Relaxed structures from a DFT study of CF4 adsorbed on TiN(111), with a full layer of NH in the places of the next N

They can include metastable forms and reference structures, such as a clean host or a free molecule. Learned potentials proposed many of the starting structures, and made any amorphous part.

A slab (CF4H12N48O12Ti48), relaxed in r2SCAN+rVV10 with the first 48 atoms held:
125
Lattice="10.3475 0 0 -5.1737 8.9612 0 0 0 27" pbc="T T F"
O 1.725 0 5
O 6.898 0 5
O -0.862 1.494 5
O 4.311 1.494 5
O 1.725 2.987 5
O 6.898 2.987 5
O -0.862 4.481 5
O 4.311 4.481 5
O -3.449 5.974 5
O 1.725 5.974 5
O -0.862 7.468 5
O 4.311 7.468 5
Ti 3.449 0 5.95
Ti 8.623 0 5.95
Ti 0.862 1.494 5.95
Ti 6.036 1.494 5.95
Ti -1.725 2.987 5.95
Ti 3.449 2.987 5.95
Ti 0.862 4.481 5.95
Ti 6.036 4.481 5.95
Ti -1.725 5.974 5.95
Ti 3.449 5.974 5.95
Ti -4.311 7.468 5.95
Ti 0.862 7.468 5.95
N 0 0 7.17
N 5.174 0 7.17
N 2.587 1.494 7.17
N 7.761 1.494 7.17
N 0 2.987 7.17
N 5.174 2.987 7.17
N -2.587 4.481 7.17
N 2.587 4.481 7.17
N 0 5.974 7.17
N 5.174 5.974 7.17
N -2.587 7.468 7.17
N 2.587 7.468 7.17
Ti 1.725 0 8.389
Ti 6.898 0 8.389
Ti -0.862 1.494 8.389
Ti 4.311 1.494 8.389
Ti 1.725 2.987 8.389
Ti 6.898 2.987 8.389
Ti -0.862 4.481 8.389
Ti 4.311 4.481 8.389
Ti -3.449 5.974 8.389
Ti 1.725 5.974 8.389
Ti -0.862 7.468 8.389
Ti 4.311 7.468 8.389
N 3.449 0 9.611
N 8.623 0 9.611
N 0.863 1.494 9.611
N 6.036 1.494 9.611
N -1.724 2.987 9.611
N 3.449 2.987 9.611
N 0.863 4.481 9.611
N 6.036 4.481 9.611
N -1.724 5.974 9.611
N 3.449 5.975 9.611
N -4.311 7.468 9.611
N 0.862 7.468 9.611
Ti 0.001 0.001 10.836
Ti 5.175 0.001 10.835
Ti 2.587 1.494 10.836
Ti 7.761 1.495 10.834
Ti 0 2.989 10.835
Ti 5.175 2.989 10.835
Ti -2.586 4.481 10.834
Ti 2.588 4.482 10.835
Ti 0.001 5.975 10.834
Ti 5.174 5.974 10.835
Ti -2.587 7.469 10.836
Ti 2.587 7.468 10.834
N 1.725 0 12.054
N 6.898 0 12.051
N -0.862 1.495 12.051
N 4.312 1.494 12.051
N 1.724 2.988 12.051
N 6.899 2.988 12.052
N -0.862 4.48 12.051
N 4.312 4.482 12.051
N -3.449 5.974 12.051
N 1.725 5.975 12.052
N -0.862 7.469 12.051
N 4.312 7.468 12.051
Ti 3.451 0.004 13.288
Ti 8.622 0.004 13.28
Ti 0.865 1.497 13.288
Ti 6.037 1.498 13.285
Ti -1.722 2.989 13.285
Ti 3.453 2.994 13.28
Ti 0.866 4.483 13.285
Ti 6.039 4.486 13.285
Ti -1.721 5.975 13.28
Ti 3.452 5.979 13.285
Ti -4.309 7.472 13.288
Ti 0.863 7.471 13.285
N 5.173 0.001 14.358
N 10.346 0.001 14.353
N 2.589 1.497 14.353
N 7.761 1.494 14.356
N 0.001 2.987 14.358
N 5.174 2.988 14.356
N -2.586 4.482 14.356
N 2.588 4.481 14.356
N 0 5.975 14.356
N 5.175 5.976 14.358
N -2.585 7.466 14.353
N 2.588 7.469 14.356
H 2.602 1.52 15.366
H 7.754 1.484 15.37
H -0.004 2.977 15.372
H 5.169 2.981 15.37
H 2.584 4.473 15.37
H 7.758 4.471 15.37
H -0.005 5.963 15.37
H 5.17 5.968 15.372
H -2.572 7.423 15.365
H 2.58 7.46 15.37
H -0.007 8.952 15.372
H 5.13 8.952 15.365
F 1.119 1.087 17.423
F -4.069 7.885 17.42
F -2.188 8.954 17.437
C 1.733 0 17.867
F -3.452 8.96 19.191

A slab (CF4H12N48O12Ti48), relaxed in r2SCAN+rVV10 with the first 48 atoms held:
125
Lattice="10.3475 0 0 -5.1737 8.9612 0 0 0 27" pbc="T T F"
O 1.725 0 5
O 6.898 0 5
O -0.862 1.494 5
O 4.311 1.494 5
O 1.725 2.987 5
O 6.898 2.987 5
O -0.862 4.481 5
O 4.311 4.481 5
O -3.449 5.974 5
O 1.725 5.974 5
O -0.862 7.468 5
O 4.311 7.468 5
Ti 3.449 0 5.95
Ti 8.623 0 5.95
Ti 0.862 1.494 5.95
Ti 6.036 1.494 5.95
Ti -1.725 2.987 5.95
Ti 3.449 2.987 5.95
Ti 0.862 4.481 5.95
Ti 6.036 4.481 5.95
Ti -1.725 5.974 5.95
Ti 3.449 5.974 5.95
Ti -4.311 7.468 5.95
Ti 0.862 7.468 5.95
N 0 0 7.17
N 5.174 0 7.17
N 2.587 1.494 7.17
N 7.761 1.494 7.17
N 0 2.987 7.17
N 5.174 2.987 7.17
N -2.587 4.481 7.17
N 2.587 4.481 7.17
N 0 5.974 7.17
N 5.174 5.974 7.17
N -2.587 7.468 7.17
N 2.587 7.468 7.17
Ti 1.725 0 8.389
Ti 6.898 0 8.389
Ti -0.862 1.494 8.389
Ti 4.311 1.494 8.389
Ti 1.725 2.987 8.389
Ti 6.898 2.987 8.389
Ti -0.862 4.481 8.389
Ti 4.311 4.481 8.389
Ti -3.449 5.974 8.389
Ti 1.725 5.974 8.389
Ti -0.862 7.468 8.389
Ti 4.311 7.468 8.389
N 3.449 0 9.611
N 8.623 0 9.611
N 0.863 1.494 9.611
N 6.036 1.494 9.611
N -1.724 2.987 9.61
N 3.449 2.987 9.611
N 0.863 4.481 9.611
N 6.036 4.481 9.611
N -1.724 5.974 9.611
N 3.449 5.975 9.611
N -4.311 7.468 9.611
N 0.862 7.468 9.611
Ti 0.001 0.001 10.836
Ti 5.175 0.001 10.835
Ti 2.587 1.494 10.836
Ti 7.761 1.494 10.834
Ti 0 2.989 10.835
Ti 5.175 2.988 10.835
Ti -2.586 4.481 10.834
Ti 2.587 4.482 10.835
Ti 0.001 5.975 10.834
Ti 5.174 5.974 10.835
Ti -2.587 7.469 10.836
Ti 2.587 7.468 10.834
N 1.725 0 12.054
N 6.898 0 12.051
N -0.862 1.494 12.051
N 4.312 1.494 12.051
N 1.724 2.988 12.051
N 6.899 2.987 12.052
N -0.862 4.48 12.051
N 4.312 4.482 12.051
N -3.45 5.974 12.051
N 1.725 5.974 12.052
N -0.862 7.468 12.051
N 4.312 7.467 12.051
Ti 3.451 0.004 13.288
Ti 8.622 0.004 13.28
Ti 0.865 1.497 13.288
Ti 6.037 1.498 13.285
Ti -1.722 2.989 13.285
Ti 3.453 2.994 13.28
Ti 0.865 4.483 13.285
Ti 6.039 4.485 13.285
Ti -1.721 5.975 13.28
Ti 3.452 5.979 13.285
Ti -4.309 7.472 13.288
Ti 0.863 7.471 13.285
N 5.173 0.001 14.358
N 10.346 0.001 14.353
N 2.589 1.497 14.353
N 7.761 1.494 14.356
N 0.001 2.987 14.358
N 5.174 2.988 14.356
N -2.586 4.482 14.356
N 2.588 4.481 14.356
N 0 5.975 14.356
N 5.175 5.976 14.358
N -2.585 7.466 14.353
N 2.587 7.469 14.356
H 2.601 1.519 15.366
H 7.754 1.483 15.37
H -0.004 2.976 15.372
H 5.169 2.981 15.37
H 2.584 4.473 15.37
H 7.758 4.471 15.37
H -0.005 5.963 15.37
H 5.17 5.968 15.372
H -2.572 7.424 15.365
H 2.58 7.46 15.37
H -0.007 8.952 15.372
H 5.129 8.952 15.365
F 1.106 1.075 17.429
F -4.069 7.873 17.432
F -2.195 8.953 17.425
C -3.442 8.955 17.869
F -3.438 8.956 19.193

A slab (CF4H12N48O12Ti48), relaxed in rev-vdW-DF2 with the first 48 atoms held:
125
Lattice="10.362 0 0 -5.181 8.9737 0 0 0 27.0378" pbc="T T F"
O 1.727 0 5.007
O 6.908 0 5.007
O -0.863 1.496 5.007
O 4.317 1.496 5.007
O 1.727 2.991 5.007
O 6.908 2.991 5.007
O -0.863 4.487 5.007
O 4.317 4.487 5.007
O -3.454 5.982 5.007
O 1.727 5.982 5.007
O -0.863 7.479 5.007
O 4.317 7.479 5.007
Ti 3.454 0 5.958
Ti 8.635 0 5.958
Ti 0.863 1.496 5.958
Ti 6.045 1.496 5.958
Ti -1.727 2.991 5.958
Ti 3.454 2.991 5.958
Ti 0.863 4.487 5.958
Ti 6.045 4.487 5.958
Ti -1.727 5.982 5.958
Ti 3.454 5.982 5.958
Ti -4.317 7.479 5.958
Ti 0.863 7.479 5.958
N 0 0 7.18
N 5.181 0 7.18
N 2.591 1.496 7.18
N 7.772 1.496 7.18
N 0 2.991 7.18
N 5.181 2.991 7.18
N -2.591 4.487 7.18
N 2.591 4.487 7.18
N 0 5.982 7.18
N 5.181 5.982 7.18
N -2.591 7.479 7.18
N 2.591 7.479 7.18
Ti 1.727 0 8.401
Ti 6.908 0 8.401
Ti -0.863 1.496 8.401
Ti 4.317 1.496 8.401
Ti 1.727 2.991 8.401
Ti 6.908 2.991 8.401
Ti -0.863 4.487 8.401
Ti 4.317 4.487 8.401
Ti -3.454 5.982 8.401
Ti 1.727 5.982 8.401
Ti -0.863 7.479 8.401
Ti 4.317 7.479 8.401
N 3.454 0.001 9.624
N 8.635 0.001 9.624
N 0.864 1.496 9.624
N 6.045 1.496 9.624
N -1.727 2.992 9.624
N 3.454 2.992 9.624
N 0.864 4.488 9.624
N 6.045 4.487 9.624
N -1.727 5.983 9.624
N 3.454 5.983 9.624
N -4.317 7.479 9.624
N 0.864 7.479 9.624
Ti 0.001 0.001 10.852
Ti 5.181 0.002 10.85
Ti 2.592 1.498 10.85
Ti 7.772 1.498 10.851
Ti 0.001 2.993 10.85
Ti 5.182 2.992 10.85
Ti -2.589 4.488 10.85
Ti 2.591 4.488 10.851
Ti 0 5.984 10.85
Ti 5.182 5.984 10.852
Ti -2.589 7.48 10.851
Ti 2.591 7.48 10.852
N 1.728 0.001 12.067
N 6.908 0.001 12.067
N -0.864 1.496 12.067
N 4.318 1.496 12.068
N 1.728 2.993 12.067
N 6.909 2.991 12.067
N -0.863 4.488 12.068
N 4.317 4.487 12.067
N -3.453 5.983 12.067
N 1.727 5.983 12.067
N -0.864 7.479 12.067
N 4.318 7.479 12.07
Ti 3.454 0.003 13.3
Ti 8.637 0.003 13.302
Ti 0.867 1.501 13.296
Ti 6.046 1.497 13.3
Ti -1.724 2.993 13.3
Ti 3.457 2.995 13.3
Ti 0.865 4.491 13.3
Ti 6.048 4.488 13.296
Ti -1.727 5.985 13.3
Ti 3.456 5.986 13.302
Ti -4.316 7.481 13.302
Ti 0.862 7.481 13.296
N 0.001 0.002 14.379
N 5.181 0 14.382
N 2.591 1.497 14.382
N 7.772 1.496 14.383
N 0.001 2.992 14.382
N 5.182 2.992 14.382
N -2.591 4.487 14.382
N 2.591 4.489 14.383
N 0 5.984 14.382
N 5.182 5.982 14.379
N -2.591 7.479 14.383
N 2.589 7.479 14.379
H 0.012 0.02 15.402
H 2.587 1.491 15.405
H 7.768 1.488 15.407
H -0.002 2.986 15.405
H 5.179 2.983 15.405
H 2.587 4.481 15.407
H 7.768 4.478 15.405
H 5.193 5.949 15.401
H -0.006 5.977 15.405
H -2.595 7.471 15.407
H 2.555 7.471 15.401
H -0.006 8.966 15.405
F 3.682 6.386 17.633
F 5.57 7.479 17.63
F 3.679 8.568 17.633
C 4.311 7.477 18.077
F 4.312 7.477 19.412

A slab (CF4H12N48O12Ti48), relaxed in vdW-DF2 with the first 48 atoms held:
125
Lattice="10.6041 0 0 -5.3021 9.1834 0 0 0 27.6696" pbc="T T F"
O 1.768 0 5.124
O 7.069 0 5.124
O -0.883 1.531 5.124
O 4.418 1.531 5.124
O 1.768 3.061 5.124
O 7.069 3.061 5.124
O -0.883 4.592 5.124
O 4.418 4.592 5.124
O -3.535 6.122 5.124
O 1.768 6.122 5.124
O -0.883 7.653 5.124
O 4.418 7.653 5.124
Ti 3.534 0 6.098
Ti 8.837 0 6.098
Ti 0.883 1.531 6.098
Ti 6.186 1.531 6.098
Ti -1.768 3.061 6.098
Ti 3.534 3.061 6.098
Ti 0.883 4.592 6.098
Ti 6.186 4.592 6.098
Ti -1.768 6.122 6.098
Ti 3.534 6.122 6.098
Ti -4.418 7.653 6.098
Ti 0.883 7.653 6.098
N 0 0 7.348
N 5.302 0 7.348
N 2.651 1.531 7.348
N 7.953 1.531 7.348
N 0 3.061 7.348
N 5.302 3.061 7.348
N -2.651 4.592 7.348
N 2.651 4.592 7.348
N 0 6.122 7.348
N 5.302 6.122 7.348
N -2.651 7.653 7.348
N 2.651 7.653 7.348
Ti 1.768 0 8.597
Ti 7.069 0 8.597
Ti -0.883 1.531 8.597
Ti 4.418 1.531 8.597
Ti 1.768 3.061 8.597
Ti 7.069 3.061 8.597
Ti -0.883 4.592 8.597
Ti 4.418 4.592 8.597
Ti -3.535 6.122 8.597
Ti 1.768 6.122 8.597
Ti -0.883 7.653 8.597
Ti 4.418 7.653 8.597
N 3.535 0 9.847
N 8.837 0 9.848
N 0.884 1.531 9.848
N 6.186 1.531 9.847
N -1.767 3.061 9.847
N 3.535 3.062 9.847
N 0.884 4.592 9.847
N 6.186 4.592 9.848
N -1.767 6.123 9.847
N 3.535 6.123 9.848
N -4.418 7.653 9.848
N 0.884 7.653 9.848
Ti 0 0.001 11.104
Ti 5.302 0.002 11.102
Ti 2.652 1.532 11.102
Ti 7.953 1.533 11.103
Ti 0 3.063 11.102
Ti 5.303 3.062 11.102
Ti -2.65 4.593 11.102
Ti 2.651 4.592 11.103
Ti 0 6.123 11.102
Ti 5.302 6.124 11.104
Ti -2.649 7.654 11.103
Ti 2.652 7.654 11.104
N 1.768 0 12.346
N 7.069 0.001 12.345
N -0.884 1.531 12.346
N 4.418 1.531 12.346
N 1.767 3.062 12.346
N 7.069 3.061 12.346
N -0.884 4.592 12.346
N 4.418 4.591 12.346
N -3.534 6.123 12.346
N 1.767 6.122 12.346
N -0.884 7.653 12.346
N 4.418 7.653 12.348
Ti 3.534 0.003 13.615
Ti 8.839 0.002 13.617
Ti 0.887 1.536 13.61
Ti 6.188 1.532 13.615
Ti -1.765 3.063 13.615
Ti 3.537 3.065 13.615
Ti 0.886 4.596 13.615
Ti 6.189 4.592 13.61
Ti -1.768 6.125 13.615
Ti 3.537 6.126 13.617
Ti -4.418 7.656 13.617
Ti 0.882 7.656 13.61
N 0.001 0.002 14.692
N 5.302 0 14.695
N 2.65 1.531 14.695
N 7.953 1.53 14.697
N 0 3.061 14.695
N 5.302 3.062 14.695
N -2.652 4.592 14.695
N 2.652 4.593 14.697
N 0 6.123 14.695
N 5.303 6.121 14.692
N -2.652 7.653 14.697
N 2.649 7.653 14.691
H 0.012 0.022 15.71
H 2.647 1.528 15.714
H 7.951 1.524 15.716
H -0.001 3.057 15.714
H 5.301 3.057 15.714
H 2.649 4.59 15.716
H 7.949 4.586 15.714
H -0.004 6.12 15.714
H 5.314 6.091 15.709
H -2.657 7.648 15.716
H 2.617 7.648 15.709
H -0.004 9.177 15.714
F 3.778 6.549 17.875
F 5.69 7.651 17.882
F 3.78 8.756 17.881
C 4.415 7.651 18.329
F 4.411 7.647 19.679
